Relaxed point defects in VCu3S2Se2 (Cmm2)

Each is one defect in a periodic cell, named by the atoms that it adds and removes. Nearby atoms may have rearranged, and its site needn't be the most stable one. Unless it was free, the lattice is the bulk crystal's, which may come from another functional.

One S vacancy (Cu18S11Se12V6, charge +1, atomic moments summing to 0.8 μB), relaxed in r2SCAN:
47
Lattice="7.8862 0 5.4743 7.8862 0 -5.4743 -3.9431 11.4232 0" pbc="T T T"
Cu 5.934 5.705 -5.425
S 5.741 3.816 -4.183
S 6.104 7.59 -4.182
Cu 3.944 3.815 -2.78
Cu 7.91 7.608 -2.786
Cu 3.545 11.421 -2.615
Se 7.896 9.537 -1.35
Se 3.952 1.878 -1.34
Se 7.897 1.934 -1.35
Se 11.824 1.888 -1.346
Se 0.024 5.687 -1.336
Se 3.978 5.732 -1.327
Se 7.896 5.681 -1.347
Se 11.843 5.743 -1.341
Se 0.003 9.545 -1.34
Se 3.957 9.488 -1.344
Cu 1.912 2.218 -0.214
Cu -2.024 9.226 -0.187
V 7.921 0 0.004
V 3.995 3.814 0.019
V 11.831 3.82 -0.004
Cu 9.864 5.711 0.047
V 0.038 7.604 0.011
V 7.893 7.604 -0.01
Cu 5.936 1.895 0.067
Cu 9.867 1.914 0.06
Cu 13.774 1.935 0.059
Cu 2.004 5.713 0.055
Cu 5.945 5.698 0.066
Cu 1.991 9.521 0.062
Cu 5.938 9.521 0.059
Cu 9.838 9.488 0.07
S 13.925 0.004 1.234
S 9.722 0.003 1.279
S 2.17 3.827 1.294
S 5.784 3.797 1.301
S 10.034 3.817 1.283
S 1.83 7.615 1.288
S 6.094 7.611 1.275
S 9.687 7.599 1.288
S 2.176 11.419 1.287
Cu 3.977 3.815 2.697
Cu 7.885 7.609 2.689
Cu 3.981 11.416 2.662
Se 7.831 1.927 4.095
Se 3.893 9.493 4.108
V 7.808 0.001 5.409

One Se vacancy (Cu18S12Se11V6, charge +1, atomic moments summing to 0.8 μB), relaxed in r2SCAN:
47
Lattice="7.8862 0 5.4743 7.8862 0 -5.4743 -3.9431 11.4232 0" pbc="T T T"
Cu 5.911 5.742 -5.437
S 6.081 0.018 -4.207
S 9.682 0.019 -4.199
S 5.742 3.84 -4.218
S 6.087 7.64 -4.213
Cu 3.936 11.083 -2.927
Cu 3.953 3.83 -2.808
Cu 7.885 7.611 -2.803
Se 3.938 1.888 -1.367
Se 11.837 1.891 -1.374
Se -0.006 5.705 -1.362
Se 7.892 5.678 -1.368
Se 3.951 5.756 -1.37
Se 7.899 9.543 -1.367
Se -0.007 9.562 -1.372
Se 3.943 9.429 -1.313
Cu 1.971 1.931 0.045
Cu 13.805 1.934 0.043
V 3.939 3.842 -0.033
V 11.836 3.843 -0.034
Cu 1.972 5.73 0.025
Cu 5.924 5.718 0.023
Cu 9.858 5.717 0.034
V -0.005 7.63 -0.027
V 7.897 7.608 -0.027
Cu -1.976 9.546 0.039
Cu 1.937 9.511 0.031
Cu 5.953 9.499 0.035
Cu 9.861 9.53 0.046
V 3.944 11.338 0.019
Cu 5.595 1.831 0.305
Cu 10.18 1.829 0.292
S 2.144 3.839 1.255
S 5.74 3.823 1.271
S 10.033 3.817 1.27
S 1.791 7.618 1.262
S 6.097 7.608 1.262
S 9.689 7.619 1.263
S 2.156 11.383 1.292
S 5.74 11.38 1.283
Cu 7.894 0.049 2.701
Cu 3.933 3.842 2.666
Cu 7.889 7.626 2.67
Se 7.89 1.973 4.119
Se 3.94 5.763 4.111
Se 3.94 9.535 4.112
V 7.884 0.039 5.441

One Cu vacancy (Cu17S12Se12V6, charge -1), loosely relaxed in r2SCAN:
47
Lattice="7.8862 0 5.4743 7.8862 0 -5.4743 -3.9431 11.4232 0" pbc="T T T"
V 7.889 0 -5.456
Cu 5.915 5.711 -5.427
S 6.123 0.001 -4.198
S 5.742 3.798 -4.211
S 6.088 7.623 -4.211
S 5.709 11.421 -4.197
Cu 3.952 3.815 -2.795
Cu 7.878 7.606 -2.795
Se 3.961 1.888 -1.351
Se 7.888 1.877 -1.358
Se 0.002 5.683 -1.353
Se 11.829 5.738 -1.353
Se 3.942 9.545 -1.357
Se 7.868 9.533 -1.351
Se 11.812 1.887 -1.347
Se 3.949 5.742 -1.348
Se 7.882 5.678 -1.348
Se 0.018 9.534 -1.346
V 7.889 -0.001 -0.028
Cu 1.985 1.874 0.045
Cu 5.946 1.917 0.05
Cu 13.794 1.874 0.047
V 3.947 3.806 -0.016
V 11.829 3.807 -0.016
Cu 1.973 5.706 0.046
Cu 9.858 5.715 0.046
V 0.004 7.614 -0.016
V 7.887 7.615 -0.016
Cu -1.964 9.546 0.049
Cu 9.845 9.549 0.045
Cu 9.828 1.915 0.052
Cu 5.915 5.711 0.053
Cu 2.003 9.507 0.052
Cu 5.883 9.503 0.052
S 6.082 0.002 1.279
S 2.145 3.796 1.261
S 5.736 3.811 1.28
S 10.036 3.818 1.276
S 1.795 7.604 1.277
S 6.096 7.61 1.28
S 9.688 7.626 1.262
S 5.75 11.42 1.28
Cu 7.887 0 2.679
Cu 3.934 3.81 2.678
Cu 7.898 7.611 2.678
Se 7.889 1.926 4.121
Se 3.941 9.496 4.121

One V vacancy (Cu18S12Se12V5, charge -5), relaxed in r2SCAN:
47
Lattice="7.8862 0 5.4743 7.8862 0 -5.4743 -3.9431 11.4232 0" pbc="T T T"
Cu 5.916 5.711 -5.392
S 6.08 7.685 -4.251
S 5.755 3.74 -4.245
S 1.774 11.417 -3.962
S 6.108 11.421 -3.94
Cu 3.938 11.419 -3.681
Cu 3.983 3.781 -2.787
Cu 7.852 7.637 -2.79
Se 7.888 1.808 -1.38
Se 0.001 5.683 -1.363
Se 3.952 5.747 -1.355
Se 7.888 5.676 -1.355
Se 3.939 9.613 -1.377
Se 3.874 1.886 -1.282
Se 11.888 1.876 -1.28
Se -0.071 9.545 -1.269
Se 7.948 9.537 -1.289
Cu 5.918 1.878 0.045
V 3.952 3.807 -0.009
V 11.834 3.805 -0.014
V 0.007 7.612 -0.01
V 7.893 7.617 -0.011
Cu 5.911 9.543 0.048
V 7.887 0 0.072
Cu 1.555 1.551 0.086
Cu 14.118 1.624 0.088
Cu 9.851 1.897 0.054
Cu 1.966 5.665 0.071
Cu 5.921 5.713 0.069
Cu 9.873 5.754 0.072
Cu 1.974 9.529 0.052
Cu -2.351 9.837 0.101
Cu 10.237 9.834 0.071
S 2.137 3.692 1.208
S 9.699 7.721 1.219
S 5.746 3.795 1.291
S 10.033 3.826 1.283
S 1.806 7.594 1.285
S 6.097 7.627 1.289
S 2.156 11.418 1.349
S 9.673 0.005 1.352
Cu 3.904 3.764 2.684
Cu 7.931 7.663 2.689
Cu 7.885 -0.001 2.883
Se 7.865 2.158 3.948
Se 3.958 9.26 3.944
Se 3.948 5.737 4.111

One V vacancy (Cu18S12Se12V5, charge -4, atomic moments summing to 0.8 μB), relaxed in r2SCAN:
47
Lattice="7.8862 0 5.4743 7.8862 0 -5.4743 -3.9431 11.4232 0" pbc="T T T"
Cu 5.913 5.714 -5.394
S 5.751 3.766 -4.215
S 6.085 7.658 -4.216
Cu 3.974 11.392 -3.783
Cu 3.968 3.791 -2.785
Cu 7.87 7.616 -2.788
Se 7.888 1.817 -1.389
Se 3.942 5.746 -1.353
Se 3.936 9.615 -1.398
Se 3.895 1.887 -1.302
Se 11.872 1.891 -1.303
Se -0.006 5.666 -1.34
Se 7.885 5.673 -1.345
Se 11.828 5.752 -1.346
Se -0.033 9.525 -1.311
Se 7.912 9.531 -1.32
V 7.889 0.004 0.044
Cu 5.927 1.89 0.041
Cu 9.847 1.902 0.042
V 3.937 3.802 -0.009
V 11.839 3.807 -0.007
V 0 7.614 -0.007
V 7.892 7.619 -0.008
Cu 1.988 9.522 0.043
Cu 5.895 9.53 0.03
Cu 1.774 1.736 0.113
Cu 13.96 1.787 0.104
Cu 1.968 5.69 0.071
Cu 5.911 5.713 0.06
Cu 9.859 5.724 0.077
Cu -2.108 9.665 0.116
Cu 9.949 9.651 0.104
S 2.132 3.743 1.245
S 9.689 0 1.317
S 5.738 3.798 1.284
S 10.034 3.807 1.286
S 1.807 7.609 1.283
S 6.08 7.627 1.276
S 9.682 7.659 1.266
S 2.15 11.42 1.323
S 13.639 0.007 1.462
S -1.751 11.421 1.482
Cu 3.917 3.795 2.686
Cu 7.892 7.614 2.688
Cu 3.954 11.412 2.811
Se 7.886 2.037 4.032
Se 3.929 9.467 4.126

One interstitial S atom (Cu18S13Se12V6, charge -2), relaxed in r2SCAN:
49
Lattice="7.8862 0 5.4743 7.8862 0 -5.4743 -3.9431 11.4232 0" pbc="T T T"
Cu 5.92 5.672 -5.432
S 6.098 7.591 -4.266
S 5.736 3.772 -4.214
S 9.389 0.17 -4.033
Cu 7.893 7.5 -2.862
Cu 3.949 3.729 -2.796
Cu 3.612 11.422 -2.708
Se 0.011 9.369 -1.539
Se 11.833 1.906 -1.424
Se 7.897 1.968 -1.356
Se 7.897 5.609 -1.4
Se 3.941 5.713 -1.424
Se 11.832 5.755 -1.35
Se 7.899 9.44 -1.423
Se 3.947 1.841 -1.275
Se 3.831 9.493 -1.275
V -0.003 7.55 -0.109
V 7.893 7.558 -0.058
V 15.68 0.045 0.03
V 7.985 0.06 0.031
Cu 9.915 1.907 0
Cu 13.746 1.898 0.002
V 3.946 3.808 -0.03
V 11.833 3.809 -0.037
Cu 1.989 5.706 -0.037
Cu 5.9 5.716 -0.047
Cu 9.85 5.68 0.026
Cu 5.926 9.502 -0.028
Cu 9.869 9.48 -0.023
Cu 1.911 1.957 0.101
Cu 5.986 1.976 0.097
Cu -1.832 9.706 0.195
Cu 1.858 9.695 0.194
S 1.795 7.587 1.192
S 6.081 7.591 1.206
S 9.686 7.582 1.234
S 5.944 11.412 1.217
S 9.835 11.399 1.214
S 10.042 3.784 1.257
S 2.153 3.866 1.262
S 5.739 3.878 1.264
S 0.02 10.697 1.288
S 6.386 0.203 1.435
Cu 7.872 7.428 2.609
Cu 3.944 3.858 2.663
Cu 8.212 0.003 2.763
Se 7.882 1.958 4.128
Se 7.874 5.545 4.084
Se 4.066 9.487 4.193

One interstitial S atom (Cu18S13Se12V6, charge -1, atomic moments summing to 0.9 μB), loosely relaxed in r2SCAN:
49
Lattice="7.8862 0 5.4743 7.8862 0 -5.4743 -3.9431 11.4232 0" pbc="T T T"
Cu 5.918 5.691 -5.433
S 5.739 3.78 -4.217
S 6.107 7.607 -4.248
S 9.48 0.138 -4.061
Cu 3.949 3.751 -2.803
Cu 7.896 7.54 -2.839
Cu 3.691 11.387 -2.741
Se -0.012 9.407 -1.545
Se 7.895 1.94 -1.373
Se 11.837 1.891 -1.406
Se 7.894 5.622 -1.403
Se 3.932 5.717 -1.41
Se 11.832 5.738 -1.354
Se 7.901 9.455 -1.368
Se 3.947 1.865 -1.297
Se 3.843 9.481 -1.287
V 0.001 7.593 -0.093
V 7.962 0.031 0.009
V 15.709 0.024 0.01
Cu 9.9 1.895 0.001
Cu 13.766 1.89 0.014
V 3.943 3.812 -0.026
V 11.835 3.8 -0.033
Cu 1.991 5.727 0.009
Cu 5.903 5.703 -0.045
Cu 9.847 5.665 0.02
V 7.893 7.549 -0.04
Cu 5.916 9.474 0.013
Cu 9.88 9.462 0.025
Cu 1.909 1.959 0.077
Cu 5.984 1.968 0.075
Cu 1.836 9.683 0.124
Cu -1.832 9.676 0.159
S 1.79 7.625 1.212
S 6.077 7.564 1.221
S 9.689 7.555 1.246
S 5.894 11.401 1.223
S 9.895 11.395 1.228
S 10.04 3.775 1.254
S 2.15 3.855 1.268
S 5.739 3.862 1.261
S 0.033 10.88 1.266
S 6.297 0.156 1.411
Cu 7.869 7.453 2.621
Cu 3.945 3.835 2.665
Cu 4.206 11.406 2.731
Se 7.88 1.939 4.113
Se 7.888 5.591 4.12
Se 4.049 9.489 4.186

One interstitial Se atom (Cu18S12Se13V6, charge -2), relaxed in r2SCAN:
49
Lattice="7.8862 0 5.4743 7.8862 0 -5.4743 -3.9431 11.4232 0" pbc="T T T"
Cu 5.92 5.659 -5.432
S 5.744 3.751 -4.221
S 6.093 7.568 -4.239
S 9.372 0.139 -4.07
Cu 3.959 3.716 -2.802
Cu 7.895 7.48 -2.838
Cu 3.612 11.388 -2.731
Se -0.009 9.371 -1.497
Se 7.921 1.949 -1.397
Se 11.832 1.891 -1.427
Se 7.897 5.576 -1.387
Se 3.936 5.692 -1.415
Se 11.833 5.741 -1.353
Se 7.892 9.405 -1.382
Se 3.949 1.827 -1.292
Se 3.864 9.452 -1.311
V -0.01 7.537 -0.086
V 8.016 0.034 -0.014
V 15.656 0.021 -0.005
Cu 9.92 1.891 -0.004
Cu 13.746 1.883 -0.01
V 3.948 3.779 -0.03
V 11.838 3.793 -0.04
Cu 1.986 5.684 -0.018
Cu 5.896 5.683 -0.035
Cu 9.859 5.655 0.033
V 7.893 7.516 -0.034
Cu 9.865 9.447 0.004
Cu 5.92 9.454 0.002
Cu 1.895 1.945 0.076
Cu 6.013 1.972 0.052
Cu 1.913 9.622 0.146
Cu -1.913 9.628 0.184
S 6.074 7.549 1.229
S 1.793 7.571 1.209
S 5.951 11.389 1.21
S 9.827 11.384 1.206
S 2.152 3.835 1.263
S 5.741 3.843 1.264
S 10.047 3.76 1.257
S 9.691 7.55 1.253
S 6.408 0.18 1.382
Se 0.026 10.841 1.384
Cu 7.87 7.438 2.623
Cu 3.945 3.84 2.663
Cu 4.261 11.397 2.737
Se 7.875 1.939 4.098
Se 7.878 5.548 4.09
Se 4.026 9.453 4.159

One interstitial Se atom (Cu18S12Se13V6, charge -1, atomic moments summing to 0.9 μB), loosely relaxed in r2SCAN:
49
Lattice="7.8862 0 5.4743 7.8862 0 -5.4743 -3.9431 11.4232 0" pbc="T T T"
Cu 5.923 5.676 -5.428
S 5.746 3.758 -4.221
S 6.105 7.587 -4.235
S 9.43 0.09 -4.078
Cu 3.956 3.738 -2.805
Cu 7.898 7.498 -2.827
Cu 3.654 11.348 -2.75
Se -0.004 9.401 -1.513
Se 7.905 1.917 -1.409
Se 11.837 1.886 -1.412
Se 7.891 5.585 -1.386
Se 3.928 5.699 -1.403
Se 11.836 5.727 -1.351
Se 7.893 9.413 -1.356
Se 3.942 1.849 -1.31
Se 3.865 9.443 -1.308
V 0.004 7.578 -0.073
V 7.984 0.005 -0.026
Cu 9.9 1.88 -0.015
Cu 13.766 1.875 -0.001
Cu 6.006 1.963 0.044
V 3.943 3.785 -0.026
V 11.84 3.786 -0.032
Cu 9.856 5.64 0.027
Cu 1.987 5.707 0.017
Cu 5.893 5.678 -0.03
V 7.893 7.512 -0.027
Cu 5.916 9.446 0.021
Cu 9.864 9.437 0.028
V 11.738 11.415 -0.024
Cu 1.893 1.936 0.079
Cu -1.895 9.596 0.11
Cu 1.889 9.613 0.11
S 6.076 7.541 1.233
S 1.796 7.6 1.23
S 5.907 11.384 1.211
S 9.872 11.378 1.213
S 10.044 3.748 1.253
S 2.149 3.83 1.269
S 5.739 3.831 1.263
S 9.695 7.532 1.252
S 6.345 0.147 1.395
Se 0.028 10.994 1.355
Cu 7.875 7.456 2.628
Cu 3.945 3.829 2.665
Cu 4.231 11.382 2.725
Se 7.882 1.922 4.097
Se 7.888 5.589 4.123
Se 4.008 9.453 4.152

One interstitial Cu atom (Cu19S12Se12V6, charge +1), relaxed in r2SCAN:
49
Lattice="7.8862 0 5.4743 7.8862 0 -5.4743 -3.9431 11.4232 0" pbc="T T T"
Cu 5.919 5.699 -5.433
V 3.972 11.416 -5.443
S 5.735 3.787 -4.217
S 6.094 7.598 -4.205
S 2.163 11.417 -4.18
S 5.798 11.413 -4.136
Cu 3.942 3.784 -2.805
Cu 7.888 7.588 -2.809
Cu 3.912 11.416 -2.735
Cu 6.321 11.421 -1.84
Se 11.873 1.863 -1.414
Se 3.937 5.726 -1.378
Se 7.877 5.69 -1.351
Se 7.936 9.559 -1.414
Se 3.932 1.868 -1.349
Se 7.84 1.939 -1.314
Se 11.828 5.731 -1.345
Se 3.897 9.48 -1.305
Se 0 9.55 -1.35
V 7.875 0.001 0.025
Cu 9.861 1.866 0.014
V 3.939 3.813 -0.026
V 11.833 3.796 -0.028
Cu 1.966 5.707 0.02
Cu 5.901 5.728 0.037
Cu 9.852 5.702 0.044
V 0.004 7.607 -0.026
V 7.887 7.621 -0.03
Cu 5.927 9.565 0.015
Cu 1.993 1.896 0.09
Cu 5.871 1.886 0.087
Cu 13.814 1.881 0.055
Cu -1.946 9.517 0.081
Cu 1.932 9.539 0.098
Cu 9.875 9.525 0.057
S 10.04 3.779 1.242
S 6.094 7.651 1.238
S 6.081 0.006 1.322
S 9.676 0.002 1.316
S 2.143 3.822 1.266
S 5.733 3.823 1.266
S 1.798 7.598 1.262
S 9.674 7.615 1.259
Cu 3.934 3.836 2.666
Cu 7.877 7.633 2.669
Cu 3.94 11.421 2.721
Se 7.876 5.691 4.098
Se 7.917 1.915 4.169
Se 3.972 9.497 4.164

One interstitial V atom (Cu18S12Se12V7, charge +5), relaxed in r2SCAN:
49
Lattice="7.8862 0 5.4743 7.8862 0 -5.4743 -3.9431 11.4232 0" pbc="T T T"
S 5.721 3.819 -4.257
S 6.094 7.576 -4.233
S 2.202 11.41 -4.181
S 5.885 11.41 -4.077
Cu 3.955 3.822 -2.829
Cu 7.892 7.575 -2.845
Cu 3.947 11.421 -2.708
Se 11.836 1.832 -1.421
Se 3.941 1.887 -1.386
Se 3.958 5.746 -1.413
Se 7.897 5.689 -1.372
Se 0.003 9.531 -1.389
Se 7.897 9.589 -1.427
Se 7.828 1.918 -1.284
Se 3.874 9.511 -1.267
V 3.948 3.834 -0.059
V 11.831 3.814 -0.056
Cu 1.972 5.708 -0.056
V 0.001 7.585 -0.062
V 7.895 7.605 -0.061
V 7.832 0.008 0.042
Cu 5.915 5.719 -0.025
Cu 9.86 5.71 0.031
V -3.881 11.41 0.041
Cu 2.06 1.886 0.103
Cu 5.839 1.899 0.093
Cu 9.798 1.899 0.077
Cu 13.858 1.884 0.09
Cu -1.897 9.515 0.091
Cu 1.887 9.535 0.098
Cu 5.869 9.538 0.08
Cu 9.928 9.519 0.082
S 2.153 3.846 1.226
S 5.74 3.842 1.24
S 10.058 3.807 1.229
S 1.797 7.574 1.222
S 6.113 7.603 1.205
S 9.662 7.61 1.23
S 9.635 0.007 1.293
S 5.951 0.006 1.399
V 3.946 0.003 2.549
Cu 3.944 3.844 2.632
Cu 7.874 7.596 2.641
Cu 3.948 11.422 2.766
Se 3.938 5.73 4.106
Se 7.872 5.673 4.061
Se 7.958 1.906 4.208
Se 4.003 9.501 4.187
Cu 5.917 5.7 5.455

One interstitial V atom (Cu18S12Se12V7, charge +3, atomic moments summing to 1.8 μB), loosely relaxed in r2SCAN:
49
Lattice="7.8862 0 5.4743 7.8862 0 -5.4743 -3.9431 11.4232 0" pbc="T T T"
Cu 5.913 5.698 -5.43
S 6.086 0.032 -4.209
S 5.74 3.824 -4.18
S 6.064 7.645 -4.185
Cu 7.855 0.029 -2.784
Cu 3.928 3.816 -2.788
Cu 7.923 7.619 -2.776
V 5.937 9.561 -2.787
Se 11.842 1.9 -1.352
Se 3.936 5.745 -1.358
Se 0.031 9.563 -1.351
Se 3.94 1.893 -1.34
Se 7.889 1.948 -1.333
Se -0.01 5.709 -1.328
Se 7.883 5.694 -1.336
Se 11.835 5.758 -1.339
Se 3.932 9.468 -1.326
Se 7.918 9.599 -1.317
V 7.915 0.06 0.015
Cu 9.878 1.925 0.046
Cu 1.968 1.97 0.034
V 3.948 3.827 -0.002
V 11.829 3.823 -0.003
Cu 1.973 5.707 0.044
Cu 5.895 5.721 0.047
Cu 9.86 5.706 0.045
V 0.036 7.629 -0.02
V 7.871 7.582 0.013
Cu -1.966 9.541 -0.027
Cu 5.911 1.933 0.054
Cu 13.806 1.942 0.05
Cu 5.921 9.537 0.093
Cu 9.953 9.488 0.154
Cu 1.901 9.568 0.16
S 1.824 0.025 1.272
S 9.705 0.035 1.286
S 6.131 0.05 1.292
S 2.152 3.832 1.297
S 5.747 3.831 1.283
S 10.026 3.815 1.279
S 1.809 7.608 1.276
S 6.077 7.613 1.282
S 9.65 7.587 1.292
Cu 7.923 0.013 2.699
Cu 3.962 3.83 2.695
Cu 7.855 7.624 2.697
Se 7.89 1.944 4.133
Se 3.932 9.498 4.118
V 7.861 0.023 5.44

One interstitial V atom (Cu18S12Se12V7, charge +4, atomic moments summing to 1 μB), loosely relaxed in r2SCAN:
49
Lattice="7.8862 0 5.4743 7.8862 0 -5.4743 -3.9431 11.4232 0" pbc="T T T"
Cu 5.887 5.722 -5.419
S 6.078 0.037 -4.215
S 5.73 3.842 -4.175
S 6.065 7.666 -4.163
S 5.772 11.415 -4.16
Cu 7.838 0.046 -2.785
Cu 3.915 3.823 -2.786
Cu 7.935 7.605 -2.779
V 5.921 9.542 -2.783
Se 3.926 5.745 -1.35
Se 3.917 9.472 -1.362
Se 0.04 9.555 -1.361
Se 7.92 9.602 -1.357
Se 3.946 1.893 -1.343
Se 11.857 1.904 -1.347
Se 7.889 1.954 -1.331
Se -0.031 5.722 -1.305
Se 7.88 5.692 -1.334
Se 11.826 5.763 -1.345
V 7.911 0.059 0.002
Cu 9.88 1.927 0.04
V 3.953 3.823 0.001
V 11.824 3.829 -0.004
Cu 5.895 5.72 0.045
Cu 9.856 5.708 0.044
V 0.045 7.643 -0.023
V 7.872 7.588 -0.001
Cu -1.962 9.542 -0.041
Cu 2.002 1.935 0.067
Cu 5.915 1.935 0.052
Cu 13.819 1.956 0.062
Cu 1.963 5.69 0.053
Cu 5.917 9.536 0.072
Cu 9.944 9.495 0.156
Cu 1.904 9.567 0.169
S 9.694 0.03 1.273
S 6.134 0.053 1.286
S 2.161 3.816 1.305
S 5.753 3.835 1.281
S 10.021 3.812 1.274
S 1.816 7.602 1.269
S 6.089 7.618 1.271
S 9.65 7.59 1.28
Cu 7.927 0.018 2.697
Cu 3.974 3.83 2.698
Cu 7.858 7.62 2.691
Se 3.926 9.508 4.113
Se 7.922 1.925 4.169
V 7.855 0.002 5.447

One interstitial V atom (Cu18S12Se12V7, charge +2, atomic moments summing to 2.6 μB), loosely relaxed in r2SCAN:
49
Lattice="7.8862 0 5.4743 7.8862 0 -5.4743 -3.9431 11.4232 0" pbc="T T T"
Cu 5.923 5.694 -5.447
S 6.087 0.039 -4.205
S 9.702 0.027 -4.194
S 5.743 3.826 -4.188
S 6.077 7.631 -4.19
Cu 7.843 0.031 -2.776
Cu 3.936 3.819 -2.79
Cu 7.932 7.624 -2.766
V 5.926 9.546 -2.781
Se 11.835 1.898 -1.351
Se 3.943 5.748 -1.356
Se 0.024 9.555 -1.355
Se 3.939 1.897 -1.34
Se 7.893 1.955 -1.333
Se 0.003 5.696 -1.346
Se 7.881 5.689 -1.338
Se 11.833 5.756 -1.343
Se 3.869 9.483 -1.317
Se 7.974 9.592 -1.308
V 7.903 0.052 0.015
Cu 13.804 1.941 0.044
Cu 1.961 1.969 0.03
V 3.948 3.828 -0.002
V 11.829 3.824 -0.005
Cu 1.977 5.71 0.041
Cu 9.859 5.705 0.045
V 0.032 7.617 -0.024
V 7.884 7.594 0.014
Cu -1.964 9.542 -0.013
Cu 5.916 1.939 0.052
Cu 9.871 1.921 0.051
Cu 5.905 5.724 0.051
Cu 5.917 9.534 0.071
Cu 9.963 9.493 0.171
Cu 1.886 9.568 0.178
S 9.696 0.022 1.281
S 6.115 0.059 1.295
S 2.148 3.833 1.291
S 5.745 3.833 1.286
S 10.029 3.815 1.28
S 1.805 7.604 1.281
S 6.087 7.622 1.278
S 9.671 7.582 1.297
Cu 7.914 0.014 2.694
Cu 3.955 3.829 2.692
Cu 7.869 7.621 2.691
Se 7.885 1.949 4.123
Se 3.939 9.506 4.119
V 7.864 0.029 5.443

S in place of one Cu atom (Cu17S13Se12V6, charge +3), loosely relaxed in r2SCAN:
48
Lattice="7.8862 0 5.4743 7.8862 0 -5.4743 -3.9431 11.4232 0" pbc="T T T"
S 5.724 3.763 -4.245
S 6.107 7.5 -4.223
S 5.526 10.721 -3.823
Cu 3.926 3.829 -2.799
Cu 7.897 7.608 -2.806
Cu 3.647 11.4 -2.699
Se 7.827 1.944 -1.354
Se 11.765 1.944 -1.427
Se 7.935 5.712 -1.353
Se 4.026 5.79 -1.391
Se 7.887 9.58 -1.379
Se 3.926 1.949 -1.29
Se 3.883 9.478 -1.265
Se -0.014 9.557 -1.335
Cu 13.813 1.947 -0.146
Cu -2.059 9.29 -0.084
V 7.875 0.032 0.007
V 0.053 0.095 0.013
Cu 9.82 1.957 -0.009
V 11.818 3.833 -0.043
V 4.009 3.899 -0.029
Cu -1.926 5.634 0.011
Cu 2.01 5.766 -0.035
Cu 5.98 5.767 0.006
V 0.021 7.605 -0.031
V 7.923 7.662 -0.038
Cu 9.844 9.614 0.007
Cu 5.887 1.931 0.086
Cu 9.888 5.77 0.064
Cu 1.93 9.561 0.099
Cu 5.907 9.556 0.053
S 2.018 1.069 0.791
S 9.69 0.075 1.247
S 13.926 0.099 1.177
S 10.037 3.844 1.244
S 2.244 3.92 1.224
S 6.137 7.643 1.248
S 9.727 7.703 1.232
S 6.096 0.04 1.31
S 5.792 3.891 1.26
S 1.799 7.637 1.259
Cu 7.908 0.121 2.692
Cu 3.978 3.885 2.652
Cu 7.946 7.656 2.657
Se 7.921 2.012 4.094
Se 7.916 5.697 4.077
Se 3.979 5.776 4.131
Se 3.899 9.6 4.081

S in place of one Cu atom (Cu17S13Se12V6, charge +1), relaxed in r2SCAN:
48
Lattice="7.8862 0 5.4743 7.8862 0 -5.4743 -3.9431 11.4232 0" pbc="T T T"
S 5.732 3.744 -4.232
S 6.102 7.493 -4.207
S 5.601 10.751 -3.843
Cu 3.937 3.841 -2.808
Cu 7.886 7.635 -2.796
Cu 3.729 11.366 -2.724
Se 7.859 1.928 -1.387
Se 11.756 1.94 -1.422
Se 0.064 5.701 -1.377
Se 4.026 5.817 -1.403
Se 7.891 9.576 -1.353
Se 3.938 1.981 -1.307
Se 7.951 5.734 -1.345
Se 3.893 9.469 -1.278
Se -0.044 9.556 -1.332
Cu 13.749 1.89 -0.079
Cu -2.072 9.28 -0.063
V 7.867 0.027 -0.007
V 0.057 0.095 -0.043
Cu 5.903 1.959 0.029
Cu 9.821 1.952 0.037
V 11.819 3.828 -0.033
V 4.022 3.925 -0.027
Cu -1.905 5.624 0.017
Cu 2.041 5.799 -0.011
Cu 5.979 5.782 0.016
V 0.021 7.606 -0.015
V 7.921 7.666 -0.007
Cu 9.89 9.567 0.024
Cu 9.898 5.782 0.073
Cu 1.912 9.565 0.078
Cu 5.918 9.566 0.053
S 1.991 1.089 0.689
S 13.951 0.055 1.194
S 2.265 3.965 1.24
S 6.059 0.058 1.26
S 9.661 0.054 1.268
S 5.821 3.885 1.255
S 10.035 3.858 1.266
S 1.802 7.655 1.281
S 6.115 7.658 1.267
S 9.712 7.684 1.286
Cu 7.833 0.085 2.665
Cu 4.004 3.898 2.651
Cu 7.897 7.646 2.68
Se 7.784 1.987 4.025
Se 3.907 9.565 4.048
Se 3.982 5.776 4.142

S in place of one V atom (Cu18S13Se12V5, charge +1, atomic moments summing to 1.6 μB), relaxed in r2SCAN:
48
Lattice="7.8862 0 5.4743 7.8862 0 -5.4743 -3.9431 11.4232 0" pbc="T T T"
Cu 5.891 5.743 -5.424
S 6.098 7.616 -4.185
S 2.35 11.412 -4.227
S 5.687 3.89 -4.149
Cu 4.165 11.382 -2.9
Cu 3.879 3.814 -2.774
Cu 7.897 7.588 -2.785
Se 7.903 1.904 -1.42
Se 3.92 5.749 -1.354
Se 3.922 9.476 -1.39
Se 3.938 1.887 -1.339
Se 11.822 1.937 -1.341
Se -0.028 5.667 -1.329
Se 7.848 5.664 -1.348
Se 11.806 5.783 -1.345
Se -0.013 9.54 -1.309
Se 7.888 9.491 -1.324
V 3.959 11.412 -0.089
Cu 5.94 1.916 0.027
Cu 9.833 1.935 0.018
V 3.939 3.819 -0.019
V 11.795 3.861 0.001
Cu 5.879 5.709 0.033
Cu 9.82 5.71 0.04
V -0.001 7.6 -0.001
V 7.837 7.565 0.016
Cu 1.982 9.499 0.045
Cu 5.884 9.478 0.026
Cu 13.714 2.046 0.116
Cu 1.963 5.702 0.051
Cu 9.781 9.363 0.122
Cu 2.035 1.818 0.182
Cu -1.891 9.648 0.26
S 6.128 0 1.23
S 5.793 11.421 1.176
S 2.156 3.815 1.277
S 5.742 3.815 1.259
S 9.987 3.815 1.267
S 9.612 7.541 1.347
S 1.8 7.603 1.274
S 6.027 7.592 1.28
S 2.096 0.052 1.439
Cu 7.977 0.009 2.527
Cu 3.956 3.853 2.686
Cu 7.797 7.608 2.721
Se 8.018 1.9 4.234
Se 4.084 9.537 4.285
S 2.868 11.421 4.661
